Relaxed point defects in CuInSnS4 (Imma)

Each is one defect in a periodic cell, named by the atoms that it adds and removes. Nearby atoms may have rearranged, and its site needn't be the most stable one. Unless it was free, the lattice is the bulk crystal's, which may come from another functional.

One S vacancy (Cu8In8S31Sn8, charge +2), loosely relaxed in r2SCAN+rVV10:
55
Lattice="-7.4341 7.3919 0 -7.4341 -7.3919 0 0 7.3919 10.4651" pbc="T T T"
In -11.156 0.022 0.019
In -3.715 0.023 0.021
S -12.97 -1.823 0.071
S -9.301 -1.803 0.132
S -5.58 -1.802 0.141
S -1.91 -1.822 0.073
Cu -7.441 2.545 0.774
Cu -7.441 -5.542 1.195
S -7.441 -3.667 2.595
Sn -9.473 -2.091 2.636
Sn -5.402 -2.088 2.649
S -11.095 -0.079 2.648
S -11.057 3.626 2.622
S -3.818 3.626 2.625
S -7.436 3.77 2.605
Sn -9.259 5.574 2.618
Sn -5.615 5.581 2.613
S -7.438 7.405 2.603
S -3.766 -0.081 2.651
Cu -11.125 1.765 4.066
Cu -3.738 1.765 4.064
S -9.223 -1.84 5.124
S -5.634 -1.845 5.136
S -9.259 5.528 5.161
S -5.606 5.533 5.153
In -7.437 11.035 5.243
S -9.214 1.794 5.29
S -5.655 1.8 5.288
In -7.434 3.695 5.275
In -7.436 7.367 5.253
S -9.266 9.217 5.288
S -5.609 9.217 5.284
In -7.429 -0.046 5.471
Cu -11.169 5.562 6.429
Cu -3.7 5.578 6.401
S -11.146 3.674 7.784
S -3.728 3.692 7.774
S -11.164 7.431 7.847
S -3.711 7.423 7.843
Sn -9.303 9.237 7.826
Sn -5.569 9.224 7.822
S -7.429 11.048 7.839
Sn -9.3 1.859 7.867
Sn -5.567 1.867 7.866
S -7.434 3.664 7.884
S -7.439 7.424 7.868
S -7.433 0.021 7.976
Cu -7.435 5.553 9.27
Cu -7.438 12.862 9.29
S -9.351 1.888 10.412
S -5.522 1.881 10.412
In -11.17 3.732 10.389
In -3.715 3.734 10.384
S -9.34 9.277 10.354
S -5.534 9.27 10.355

One S vacancy (Cu8In8S31Sn8, charge -2), loosely relaxed in r2SCAN+rVV10:
55
Lattice="-7.4341 7.3919 0 -7.4341 -7.3919 0 0 7.3919 10.4651" pbc="T T T"
In -11.083 -3.694 0.036
In -3.797 -3.685 0.043
In -11.136 -0.035 0.029
In -3.711 -0.047 0.023
S -9.335 5.503 0.083
S -5.527 5.514 0.077
Cu -7.432 2.455 0.85
Cu -7.419 -5.684 1.228
S -7.435 -3.863 2.593
Sn -9.062 -1.726 2.599
Sn -5.848 -1.63 2.569
S -11.25 0.055 2.611
S -3.611 0.065 2.607
S -11.272 3.85 2.649
S -7.436 3.76 2.616
S -7.443 7.297 2.613
S -3.625 3.831 2.651
Sn -9.367 5.56 2.656
Sn -5.525 5.572 2.652
Cu -11.186 1.931 3.952
Cu -3.717 1.939 3.97
S -5.64 1.75 5.246
S -9.231 1.761 5.235
In -14.855 3.643 5.152
In -7.426 3.633 5.224
S -9.25 5.5 5.213
S -5.607 5.503 5.212
In -7.436 7.362 5.234
S -13.052 5.486 5.303
S -1.824 5.491 5.291
S -9.278 9.211 5.298
S -5.593 9.195 5.312
In -7.433 -0.17 5.463
Cu -11.126 5.53 6.529
Cu -3.691 5.545 6.533
Sn -9.315 1.825 7.833
Sn -5.553 1.822 7.847
S -11.136 3.637 7.84
S -7.439 3.612 7.826
S -3.742 3.659 7.834
S -7.45 7.445 7.846
S -3.729 7.422 7.848
Sn -5.578 9.248 7.85
Sn -9.308 9.264 7.837
S -11.137 7.417 7.856
S -7.433 11.042 7.85
S -7.438 0.011 7.984
Cu -7.464 5.525 9.073
Cu -7.438 12.855 9.285
S -5.541 5.548 10.347
S -9.313 5.538 10.384
S -12.983 9.206 10.398
S -1.884 9.198 10.383
S -9.351 9.278 10.399
S -5.52 9.26 10.406

One Sn vacancy (Cu8In8S32Sn7, charge -4), relaxed in r2SCAN+rVV10:
55
Lattice="-7.4341 7.3919 0 -7.4341 -7.3919 0 0 7.3919 10.4651" pbc="T T T"
S -9.326 1.844 0.017
S -9.394 -1.927 0.081
S -5.616 -1.896 0.06
S -1.958 -1.78 0.078
S -5.61 5.584 0.063
Cu -7.473 -5.543 1.182
Cu -7.371 1.84 1.328
S -7.41 -3.693 2.633
Sn -9.294 -1.959 2.616
Sn -5.576 -1.851 2.615
S -11.124 -0.077 2.614
S -7.461 -0.076 2.612
S -3.739 -0.01 2.592
S -3.744 3.691 2.6
S -11.127 3.763 2.615
S -7.461 3.763 2.613
Sn -5.578 5.541 2.615
Sn -9.293 5.645 2.612
S -7.413 7.391 2.625
Cu -11.213 1.851 3.896
Cu -3.676 1.842 4.042
S -9.191 5.616 5.147
S -9.191 -1.924 5.15
S -5.536 -1.809 5.17
In -7.446 -0.024 5.247
S -9.261 1.842 5.211
In -7.451 3.711 5.248
S -5.544 5.493 5.167
S -12.955 1.848 5.3
S -5.615 1.846 5.277
S -9.203 9.233 5.326
In -7.25 7.459 5.385
In -7.253 11.017 5.394
Cu -3.606 5.486 6.481
Cu -11.032 5.581 6.491
S -7.453 0.075 7.847
Sn -9.499 1.844 7.78
Sn -5.578 1.843 7.847
S -7.453 3.611 7.848
S -3.7 3.61 7.844
S -11.136 3.713 7.778
S -3.698 7.363 7.771
S -11.135 7.472 7.843
S -7.449 7.366 7.911
Sn -9.087 9.236 7.913
S -7.451 11.105 7.918
Cu -7.552 5.502 9.204
Cu -7.541 12.978 9.21
In -3.898 7.453 10.296
In -3.901 11.012 10.304
In -3.704 3.714 10.444
In -11.136 7.368 10.444
S -12.967 9.236 10.415
S -5.631 9.231 10.391
S -1.949 9.236 10.367

One In vacancy (Cu8In7S32Sn8, charge -3), relaxed in r2SCAN+rVV10:
55
Lattice="-7.4341 7.3919 0 -7.4341 -7.3919 0 0 7.3919 10.4651" pbc="T T T"
In -3.717 -0.002 0
In -11.067 3.698 0
S -9.355 -1.857 0.063
S -5.521 -1.862 0.064
S -9.307 5.569 0.108
S -5.564 5.57 0.109
Cu -7.439 -5.674 1.147
Cu -7.432 1.894 1.223
S -7.435 -3.653 2.531
Sn -9.304 -1.85 2.616
Sn -5.557 -1.849 2.616
S -11.1 0.015 2.635
S -7.434 -0.026 2.587
S -3.759 0.022 2.64
S -11.111 3.774 2.617
S -7.439 3.785 2.635
S -3.752 3.777 2.612
Sn -9.246 5.683 2.745
Sn -5.62 5.678 2.74
S -7.433 7.431 2.663
Cu -11.118 2.022 4.101
Cu -3.743 2.032 4.1
S -9.203 -1.887 5.149
S -5.659 -1.885 5.146
In -7.434 0.001 5.228
S -9.263 5.619 5.218
S -5.591 5.606 5.213
S -9.275 9.179 5.245
S -5.602 9.167 5.236
In -7.434 10.899 5.153
S -9.211 1.885 5.309
S -5.659 1.885 5.308
In -7.433 3.882 5.309
Cu -11.185 5.38 6.346
Cu -3.683 5.37 6.353
Sn -9.247 9.111 7.718
Sn -5.624 9.108 7.71
Sn -9.307 1.856 7.841
Sn -5.557 1.854 7.844
S -11.192 3.624 7.838
S -3.678 3.624 7.846
S -11.198 7.377 7.821
S -7.435 7.357 7.793
S -3.675 7.378 7.823
S -7.432 11.006 7.828
S -7.431 0.031 7.868
S -7.427 3.654 7.932
Cu -7.434 12.89 9.234
Cu -7.436 5.681 9.312
S -9.351 1.862 10.394
S -5.515 1.866 10.399
S -9.303 9.217 10.351
S -5.557 9.216 10.351
In -11.153 7.394 10.461
In -3.801 11.092 10.458

One interstitial S atom (Cu8In8S33Sn8, charge -2), loosely relaxed in r2SCAN+rVV10:
57
Lattice="-7.4341 7.3919 0 -7.4341 -7.3919 0 0 7.3919 10.4651" pbc="T T T"
S -5.521 -1.853 0.029
In -11.135 0.016 0.044
S -9.316 1.846 0.014
S -1.872 1.843 0.001
In -3.703 3.672 0.039
S -9.323 -1.852 0.061
S -9.295 5.544 0.071
S -5.543 5.539 0.189
Cu -7.402 -5.587 1.288
Cu -7.406 1.878 1.289
Sn -5.59 -1.855 2.541
S -7.44 -3.685 2.58
Sn -9.293 -1.853 2.624
S -7.436 -0.019 2.576
S -3.717 -0.027 2.603
S -11.158 3.705 2.608
Sn -9.294 5.536 2.633
S -11.138 -0.017 2.66
S -7.428 3.716 2.655
S -3.705 3.703 2.661
Sn -5.561 5.54 2.681
S -7.431 7.367 2.652
Cu -3.735 1.814 3.967
Cu -11.177 1.875 3.977
S -5.607 -1.853 5.033
S -9.251 -1.854 5.182
In -7.44 0.019 5.192
S -9.26 1.848 5.242
In -0.009 3.667 5.194
S -9.252 5.538 5.197
S -5.614 5.541 5.201
S -9.257 9.228 5.231
S -5.588 1.833 5.288
In -7.43 3.672 5.254
In -7.436 7.406 5.254
S -5.595 9.247 5.297
Cu -11.136 5.524 6.418
Cu -3.693 5.541 6.466
S -7.534 0.086 7.84
S -11.054 3.594 7.847
S -3.734 7.375 7.845
S -11.058 7.468 7.847
S -7.524 11.014 7.843
Sn -9.292 1.845 7.852
Sn -5.563 1.89 7.866
S -7.401 3.697 7.862
S -3.75 3.719 7.85
S -12.985 5.54 7.856
S -7.385 7.37 7.855
Sn -9.289 9.237 7.854
Sn -5.566 9.187 7.868
Cu -7.45 5.541 9.235
Cu -7.49 12.966 9.184
S -12.975 9.232 10.438
S -5.547 9.238 10.442
In -3.686 7.4 10.458
In -11.119 11.073 10.46

One interstitial Sn atom (Cu8In8S32Sn9, charge +4), loosely relaxed in r2SCAN+rVV10:
57
Lattice="-7.4341 7.3919 0 -7.4341 -7.3919 0 0 7.3919 10.4651" pbc="T T T"
In -11.133 0.002 0.001
In -3.705 0 0.002
S -9.318 -1.79 0.064
S -5.537 -1.787 0.071
S -9.217 5.532 0.087
S -5.639 5.541 0.085
Cu -7.419 0.468 0.429
Cu -7.412 -5.613 1.219
S -7.423 -3.686 2.523
S -7.427 3.75 2.548
S -7.427 -0.114 2.582
S -11.13 -0.035 2.605
S -3.714 -0.031 2.606
S -11.122 3.717 2.579
S -3.72 3.722 2.581
S -7.422 7.323 2.591
Sn -9.285 -1.87 2.651
Sn -5.563 -1.867 2.658
Sn -9.324 5.559 2.706
Sn -5.524 5.558 2.7
Cu -11.116 1.863 3.981
Cu -3.729 1.852 3.988
In -7.427 -3.729 5.091
S -9.231 -1.869 5.189
S -5.617 -1.879 5.194
In -7.42 -0.015 5.249
S -9.247 5.528 5.204
S -5.6 5.533 5.202
In -7.423 7.386 5.215
S -9.251 9.233 5.241
S -5.6 9.242 5.241
S -9.225 1.855 5.273
S -5.623 1.853 5.279
In -7.424 3.716 5.378
Cu -11.159 5.531 6.477
Cu -3.696 5.535 6.475
Sn -9.31 9.204 7.74
Sn -5.528 9.213 7.737
Sn -9.275 1.866 7.809
Sn -5.57 1.868 7.812
S -7.416 7.443 7.828
S -7.42 0.098 7.915
S -11.156 3.667 7.865
S -7.423 3.691 7.942
S -3.687 3.655 7.863
S -11.148 7.423 7.859
S -3.701 7.421 7.858
S -7.42 11.028 7.888
Cu -7.428 5.67 9.268
Cu -7.428 14.466 10.161
S -12.955 9.176 10.396
S -1.873 9.182 10.394
S -9.206 9.256 10.355
S -5.624 9.252 10.356
Sn -7.416 11.1 10.447
In -11.018 3.699 10.452
In -3.828 3.706 10.451

One interstitial Sn atom (Cu8In8S32Sn9, charge +2), loosely relaxed in r2SCAN+rVV10:
57
Lattice="-7.4341 7.3919 0 -7.4341 -7.3919 0 0 7.3919 10.4651" pbc="T T T"
S -5.56 -1.858 0.018
In -3.755 0.022 0.038
In -11.184 3.66 0.031
S -9.369 -1.854 0.066
S -2.016 -1.853 0.135
In -11.117 0.034 0.09
In -3.682 3.647 0.078
S -5.571 5.538 0.116
Cu -7.426 -5.562 1.217
Cu -7.427 1.844 1.224
Sn -5.576 -1.855 2.52
S -7.425 -3.664 2.574
Sn -9.284 -1.855 2.622
S -7.425 -0.046 2.573
S -11.155 3.722 2.647
S -7.42 3.717 2.594
Sn -9.283 5.541 2.624
S -7.414 7.36 2.593
S -11.146 -0.047 2.675
S -3.721 -0.036 2.654
S -3.713 3.73 2.666
Sn -5.564 5.536 2.728
Cu -3.709 1.842 4.017
Cu -11.147 1.862 4.021
S -5.589 -1.853 5.119
S -9.125 5.539 5.115
S -9.208 -1.855 5.178
In -7.463 0.036 5.157
In -0.03 3.646 5.165
In -7.387 3.658 5.212
S -5.583 5.536 5.231
In -7.387 7.416 5.211
S -5.592 1.816 5.322
S -9.255 1.858 5.295
S -9.258 9.215 5.302
S -5.595 9.262 5.324
Cu -10.983 5.614 6.2
Cu -3.671 5.536 6.456
S -11.119 3.637 7.817
S -3.682 3.677 7.845
S -11.114 7.435 7.817
S -7.456 0.044 7.882
Sn -9.284 1.842 7.856
Sn -5.563 1.959 7.85
S -7.443 3.672 7.861
Sn -12.99 5.529 7.867
S -7.454 7.398 7.864
S -3.688 7.402 7.853
Sn -5.567 9.117 7.853
Sn -9.281 9.236 7.858
S -7.456 11.042 7.894
Cu -7.471 5.54 9.256
Cu -7.648 12.974 9.425
S -12.977 9.208 10.38
S -9.316 9.248 10.41
S -1.885 9.214 10.412
S -5.546 9.26 10.383

One interstitial In atom (Cu8In9S32Sn8, charge +3), loosely relaxed in r2SCAN+rVV10:
57
Lattice="-7.4341 7.3919 0 -7.4341 -7.3919 0 0 7.3919 10.4651" pbc="T T T"
S -9.316 -1.805 0.064
S -5.533 -1.802 0.068
S -9.248 5.553 0.099
S -5.608 5.56 0.1
Cu -7.423 0.702 0.558
Cu -7.408 -5.656 1.178
S -7.425 -3.701 2.531
Sn -9.282 -1.881 2.646
Sn -5.561 -1.883 2.647
S -7.422 -0.127 2.598
S -11.122 -0.037 2.613
S -3.72 -0.033 2.609
S -11.118 3.715 2.587
S -3.721 3.72 2.59
S -7.424 3.773 2.568
S -7.421 7.344 2.607
Sn -9.312 5.568 2.698
Sn -5.533 5.566 2.695
Cu -3.733 1.848 3.989
Cu -11.114 1.858 3.988
In -7.428 -3.736 5.112
S -9.229 -1.877 5.185
S -5.619 -1.881 5.185
In -7.424 -0.021 5.247
S -9.248 5.534 5.204
S -5.596 5.536 5.201
In -7.422 7.385 5.231
S -9.259 9.227 5.243
S -5.595 9.239 5.246
S -5.622 1.848 5.283
S -9.229 1.851 5.281
In -7.423 3.711 5.337
Cu -11.164 5.527 6.465
Cu -3.693 5.534 6.466
Sn -9.309 9.201 7.749
Sn -5.536 9.205 7.749
Sn -9.28 1.876 7.817
Sn -5.56 1.875 7.818
S -11.156 7.419 7.843
S -7.421 7.427 7.842
S -3.693 7.42 7.842
S -7.419 0.108 7.896
S -11.164 3.665 7.858
S -7.42 3.69 7.922
S -3.683 3.664 7.859
S -7.422 11 7.879
Cu -7.426 5.639 9.266
Cu -7.427 14.347 10.082
S -9.264 9.245 10.344
S -5.571 9.247 10.349
S -12.947 9.19 10.394
S -1.877 9.199 10.395
In -7.422 11.11 10.443
In -11.03 3.704 10.455
In -3.817 3.708 10.453
In -11.131 7.389 10.46
In -3.709 7.394 10.459

One interstitial In atom (Cu8In9S32Sn8, charge +1), loosely relaxed in r2SCAN+rVV10:
57
Lattice="-7.4341 7.3919 0 -7.4341 -7.3919 0 0 7.3919 10.4651" pbc="T T T"
S -5.555 -1.857 0.027
In -3.751 0.021 0.035
In -11.181 3.664 0.033
S -9.353 -1.855 0.068
S -1.993 -1.852 0.129
In -11.121 0.028 0.082
In -3.685 3.654 0.071
S -5.563 5.537 0.089
Cu -7.427 -5.553 1.235
Cu -7.431 1.845 1.239
Sn -5.575 -1.854 2.54
S -7.431 -3.67 2.587
Sn -9.285 -1.852 2.619
S -7.429 -0.032 2.583
S -3.714 -0.029 2.646
S -11.152 3.712 2.646
S -7.425 3.708 2.6
Sn -9.281 5.54 2.62
S -7.421 7.373 2.596
S -11.146 -0.038 2.665
S -3.709 3.719 2.656
Sn -5.568 5.535 2.711
Cu -3.709 1.842 4.002
Cu -11.144 1.856 4.005
S -9.145 5.54 5.111
S -9.225 -1.856 5.17
S -5.586 -1.853 5.152
In -7.457 0.029 5.166
In -7.393 3.661 5.212
In -0.025 3.652 5.174
S -5.59 5.537 5.221
In -7.39 7.416 5.209
S -5.586 1.818 5.321
S -9.245 1.856 5.274
S -9.251 9.215 5.282
S -5.586 9.261 5.322
Cu -10.968 5.596 6.273
Cu -3.683 5.533 6.46
S -11.125 3.664 7.831
S -7.432 3.691 7.849
S -11.122 7.42 7.835
S -7.449 0.022 7.868
Sn -9.288 1.841 7.858
Sn -5.565 1.956 7.852
S -3.697 3.693 7.857
In -12.991 5.532 7.869
S -7.441 7.387 7.851
S -3.705 7.382 7.86
Sn -5.563 9.12 7.852
Sn -9.283 9.236 7.858
S -7.447 11.055 7.874
Cu -7.459 5.543 9.244
Cu -7.646 12.951 9.369
S -5.549 1.819 10.384
S -9.327 9.248 10.429
S -1.895 9.219 10.437
S -5.553 9.259 10.384

S in place of one Cu atom (Cu7In8S33Sn8, charge +3), loosely relaxed in r2SCAN+rVV10:
56
Lattice="-7.4341 7.3919 0 -7.4341 -7.3919 0 0 7.3919 10.4651" pbc="T T T"
In -11.063 -0.1 0.003
In -3.814 -0.101 0.023
In -3.819 3.8 0.021
S -9.294 -1.924 0.081
S -5.584 -1.921 0.081
S -13.023 -1.774 0.076
S -1.866 -1.772 0.088
S -7.33 -5.537 0.905
Cu -7.42 1.841 1.211
S -11.192 -0.022 2.617
S -7.45 -0.018 2.575
S -3.699 -0.036 2.617
S -11.198 3.722 2.611
S -7.445 3.716 2.574
S -3.695 3.734 2.613
S -7.479 -3.524 2.731
Sn -9.324 -1.792 2.667
Sn -5.586 -1.806 2.666
Sn -9.324 5.491 2.676
Sn -5.582 5.509 2.657
S -7.479 7.219 2.735
Cu -11.211 1.861 3.994
Cu -3.648 1.86 3.983
S -5.616 1.845 5.148
S -9.29 -1.844 5.212
S -5.599 -1.824 5.212
In -7.454 -0.019 5.186
S -9.266 1.844 5.189
In -7.451 3.708 5.183
S -9.291 5.535 5.219
S -5.597 5.515 5.203
In -7.435 7.361 5.328
S -9.242 9.24 5.335
S -5.623 9.238 5.333
In -7.435 11.112 5.332
Cu -11.163 5.538 6.519
Cu -3.724 5.551 6.513
Sn -5.551 1.85 7.596
Sn -9.27 1.853 7.656
S -7.428 0.065 7.811
S -7.425 3.636 7.812
S -11.099 3.64 7.893
S -3.736 3.652 7.851
S -11.17 7.444 7.863
S -7.416 7.431 7.924
S -3.662 7.456 7.891
Sn -9.276 9.244 7.862
Sn -5.558 9.242 7.862
S -7.414 11.054 7.929
Cu -7.443 5.502 9.202
Cu -7.453 13.003 9.206
S -5.627 1.854 10.245
S -9.095 1.852 10.404
S -9.378 9.235 10.43
S -5.473 9.24 10.434
In -3.625 3.791 10.46

S in place of one Cu atom (Cu7In8S33Sn8, charge +1), loosely relaxed in r2SCAN+rVV10:
56
Lattice="-7.4341 7.3919 0 -7.4341 -7.3919 0 0 7.3919 10.4651" pbc="T T T"
S -9.306 -1.864 0.046
In -11.097 -0.055 0.003
S -5.518 -1.837 0.072
S -5.529 5.547 0.07
S -9.303 5.57 0.064
Cu -7.451 1.831 1.204
S -6.76 -5.487 1.631
S -7.391 -3.5 2.606
Sn -9.352 -1.779 2.597
Sn -5.528 -1.717 2.634
S -11.194 -0.041 2.63
S -7.466 -0.001 2.593
S -3.667 -0.003 2.612
S -11.184 3.739 2.63
S -7.465 3.672 2.593
S -3.68 3.702 2.603
Sn -5.557 5.421 2.63
Sn -9.334 5.471 2.622
S -7.423 7.177 2.64
Cu -11.171 1.856 4.017
Cu -3.697 1.862 4.027
S -9.28 -1.883 5.149
S -5.625 -1.801 5.173
In -7.487 -0.002 5.232
S -5.64 1.847 5.227
In -7.485 3.698 5.232
S -5.616 5.491 5.169
S -9.295 5.563 5.18
S -9.287 1.846 5.28
In -7.423 7.358 5.272
S -9.241 9.239 5.293
S -5.641 9.234 5.279
In -7.416 11.106 5.286
Cu -3.724 5.493 6.445
Cu -11.178 5.587 6.464
Sn -5.641 1.854 7.713
S -7.46 0.035 7.846
Sn -9.359 1.847 7.821
S -3.766 3.647 7.844
S -11.202 3.676 7.785
S -7.46 3.662 7.844
S -3.76 7.406 7.782
Sn -9.311 9.239 7.84
Sn -5.596 9.234 7.846
S -7.456 7.421 7.871
S -11.209 7.452 7.856
S -7.454 11.055 7.877
Cu -7.403 5.541 9.241
Cu -7.412 12.953 9.242
S -9.385 1.856 10.292
S -5.53 1.885 10.409
In -11.152 3.677 10.408
In -3.709 7.421 10.412
S -9.355 9.236 10.396
S -5.568 9.241 10.389
In -3.643 3.767 10.458

S in place of one In atom (Cu8In7S33Sn8, charge +1), loosely relaxed in r2SCAN+rVV10:
56
Lattice="-7.4341 7.3919 0 -7.4341 -7.3919 0 0 7.3919 10.4651" pbc="T T T"
In -11.151 0.003 0
In -3.758 3.695 0.001
S -9.342 -1.856 0.058
S -5.535 -1.86 0.051
S -9.302 5.559 0.081
S -5.565 5.565 0.095
Cu -7.434 -5.546 1.229
Cu -7.435 1.871 1.235
S -7.428 -3.646 2.579
Sn -9.278 -1.841 2.617
Sn -5.57 -1.841 2.605
S -11.127 -0.035 2.628
S -7.427 -0.026 2.605
S -3.721 -0.026 2.62
S -11.128 3.747 2.647
S -7.434 3.771 2.641
Sn -9.29 5.579 2.634
Sn -5.571 5.587 2.645
S -3.726 3.756 2.654
S -7.436 7.432 2.722
Cu -3.695 1.846 4.015
Cu -11.167 1.862 4.035
S -9.26 -1.875 5.169
S -5.599 -1.872 5.161
In -7.434 -0.009 5.233
In -14.862 3.668 5.192
S -9.194 5.649 5.223
S -5.67 5.641 5.218
S -7.454 7.373 5.247
S -9.21 9.132 5.246
S -5.659 9.141 5.244
S -9.26 1.867 5.3
S -5.601 1.859 5.299
In -7.427 3.701 5.26
Cu -11.125 5.558 6.448
Cu -3.749 5.555 6.438
S -7.445 7.343 7.733
Sn -9.282 1.847 7.85
S -11.165 3.642 7.81
S -3.709 3.645 7.804
S -11.166 7.42 7.837
S -3.703 7.431 7.833
Sn -9.303 9.209 7.813
Sn -5.572 9.206 7.809
S -7.432 11.011 7.814
S -7.427 0.025 7.856
Sn -5.575 1.837 7.858
S -7.419 3.641 7.879
Cu -7.437 5.543 9.234
Cu -7.425 12.912 9.224
S -5.526 1.863 10.416
S -9.298 9.222 10.366
S -5.559 9.216 10.369
S -1.908 9.244 10.407
In -3.719 7.384 10.458
In -11.113 11.091 10.456

Cu in place of one Sn atom (Cu9In8S32Sn7, charge -3), loosely relaxed in r2SCAN+rVV10:
56
Lattice="-7.4341 7.3919 0 -7.4341 -7.3919 0 0 7.3919 10.4651" pbc="T T T"
S -5.58 -1.876 0.049
S -9.357 -1.891 0.064
S -1.92 -1.807 0.063
S -5.58 5.571 0.052
Cu -7.451 -5.551 1.219
Cu -7.354 1.844 1.246
S -7.425 -3.682 2.632
Sn -9.29 -1.898 2.615
Sn -5.578 -1.847 2.616
S -11.133 -0.04 2.627
S -7.45 -0.038 2.603
S -3.726 -0.015 2.596
S -11.137 3.74 2.623
S -7.448 3.737 2.604
S -3.726 3.711 2.596
Sn -5.575 5.545 2.615
Sn -9.294 5.596 2.616
S -7.423 7.378 2.636
Cu -11.224 1.865 3.979
Cu -3.698 1.853 4.011
S -9.228 -1.887 5.166
S -5.568 -1.819 5.182
In -7.445 -0.01 5.241
S -9.262 1.849 5.246
In -7.447 3.707 5.244
S -5.572 5.516 5.177
S -9.226 5.587 5.167
S -5.612 1.849 5.284
In -7.333 7.438 5.326
S -9.243 9.241 5.293
In -7.337 11.048 5.327
S -5.56 9.245 5.395
Cu -11.095 5.525 6.502
Cu -3.662 5.544 6.498
Sn -9.414 1.846 7.819
Sn -5.578 1.849 7.848
S -11.187 3.638 7.811
S -3.709 3.634 7.838
S -3.743 7.437 7.804
S -11.141 7.453 7.839
Cu -5.58 9.255 7.848
S -7.442 0.062 7.853
S -7.446 3.638 7.857
S -7.397 7.448 7.885
Sn -9.17 9.24 7.875
S -7.408 11.043 7.886
Cu -7.485 5.564 9.201
Cu -7.489 12.936 9.192
S -5.588 9.238 10.294
In -3.812 7.433 10.363
S -12.97 9.24 10.412
S -9.322 9.238 10.448
S -1.906 9.239 10.401
In -3.814 11.043 10.372
In -3.702 3.707 10.45
In -11.137 7.38 10.453

Cu in place of one In atom (Cu9In7S32Sn8, charge -2), loosely relaxed in r2SCAN+rVV10:
56
Lattice="-7.4341 7.3919 0 -7.4341 -7.3919 0 0 7.3919 10.4651" pbc="T T T"
In -11.148 -0.002 0
In -11.106 3.694 0
S -9.341 -1.859 0.072
S -5.531 -1.86 0.069
S -9.319 5.556 0.076
S -5.55 5.555 0.082
Cu -7.425 -5.61 1.193
Cu -7.431 1.849 1.234
S -7.436 -3.667 2.556
Sn -9.306 -1.863 2.63
Sn -5.563 -1.86 2.623
S -11.12 -0.007 2.635
S -7.437 -0.047 2.6
S -3.743 -0.003 2.632
S -11.126 3.744 2.629
S -7.438 3.744 2.616
S -3.73 3.735 2.622
S -7.432 7.386 2.639
Sn -9.265 5.615 2.673
Sn -5.599 5.61 2.673
Cu -11.177 1.91 4.068
Cu -3.679 1.901 4.069
S -9.246 -1.862 5.175
S -5.615 -1.859 5.167
In -7.432 -0.001 5.232
S -9.196 5.63 5.185
S -5.665 5.631 5.18
Cu -7.437 7.39 5.24
In -7.431 11.003 5.192
S -9.249 1.859 5.295
S -5.616 1.86 5.286
In -7.433 3.777 5.267
S -9.197 9.15 5.28
S -5.664 9.155 5.275
Cu -11.118 5.502 6.396
Cu -3.75 5.485 6.391
Sn -9.302 1.859 7.837
Sn -5.561 1.86 7.832
S -11.172 3.647 7.829
S -3.702 3.654 7.837
S -11.179 7.395 7.829
S -7.433 7.396 7.81
S -3.686 7.393 7.826
Sn -9.267 9.174 7.788
Sn -5.596 9.169 7.786
S -7.426 11.037 7.845
S -7.429 0.043 7.863
S -7.43 3.665 7.904
Cu -7.434 12.932 9.231
Cu -7.442 5.614 9.265
S -9.336 1.857 10.391
S -5.523 1.855 10.39
S -9.313 9.225 10.379
S -5.548 9.226 10.384
In -3.717 7.391 10.461
In -3.759 11.086 10.459

Sn in place of one S atom (Cu8In8S31Sn9, charge -2), loosely relaxed in r2SCAN+rVV10:
56
Lattice="-7.4341 7.3919 0 -7.4341 -7.3919 0 0 7.3919 10.4651" pbc="T T T"
In -11.12 -0.035 0.016
In -3.747 -0.038 0.008
S -9.33 5.534 0.049
S -5.543 5.544 0.058
Cu -7.429 2.177 0.997
Cu -7.417 -5.604 1.17
S -7.434 -3.812 2.611
Sn -5.634 -1.875 2.649
S -11.25 0.035 2.626
S -3.605 0.034 2.62
Sn -7.42 0.272 2.622
S -11.169 3.778 2.621
S -7.438 3.823 2.567
S -3.698 3.776 2.626
Sn -9.299 5.618 2.61
Sn -5.564 5.619 2.625
S -7.43 7.379 2.611
Sn -9.227 -1.879 2.655
Cu -11.206 1.931 4.003
Cu -3.691 1.919 4.014
In -7.447 3.621 5.201
S -9.255 5.511 5.176
S -5.629 5.503 5.184
In -7.429 11.038 5.216
In -7.474 -0.177 5.325
S -5.568 1.845 5.314
S -9.338 1.868 5.339
S -13.007 5.412 5.299
S -1.895 5.384 5.282
In -7.443 7.34 5.264
S -9.257 9.187 5.307
S -5.624 9.184 5.302
Cu -11.094 5.523 6.52
Cu -3.77 5.515 6.527
Sn -5.556 1.839 7.831
S -7.424 3.63 7.831
S -11.138 3.658 7.846
S -3.725 3.653 7.842
S -11.142 7.413 7.84
S -3.721 7.428 7.834
Sn -9.299 9.244 7.835
Sn -5.563 9.249 7.825
S -7.439 0.033 7.875
Sn -9.303 1.853 7.85
S -7.432 7.431 7.873
S -7.433 11.038 7.873
Cu -7.449 5.523 9.164
Cu -7.437 12.927 9.236
S -9.346 5.509 10.414
S -5.525 5.507 10.408
S -12.964 9.202 10.376
S -1.899 9.207 10.39
S -9.349 9.272 10.37
S -5.519 9.268 10.356
In -11.122 3.705 10.458
In -3.753 3.704 10.454
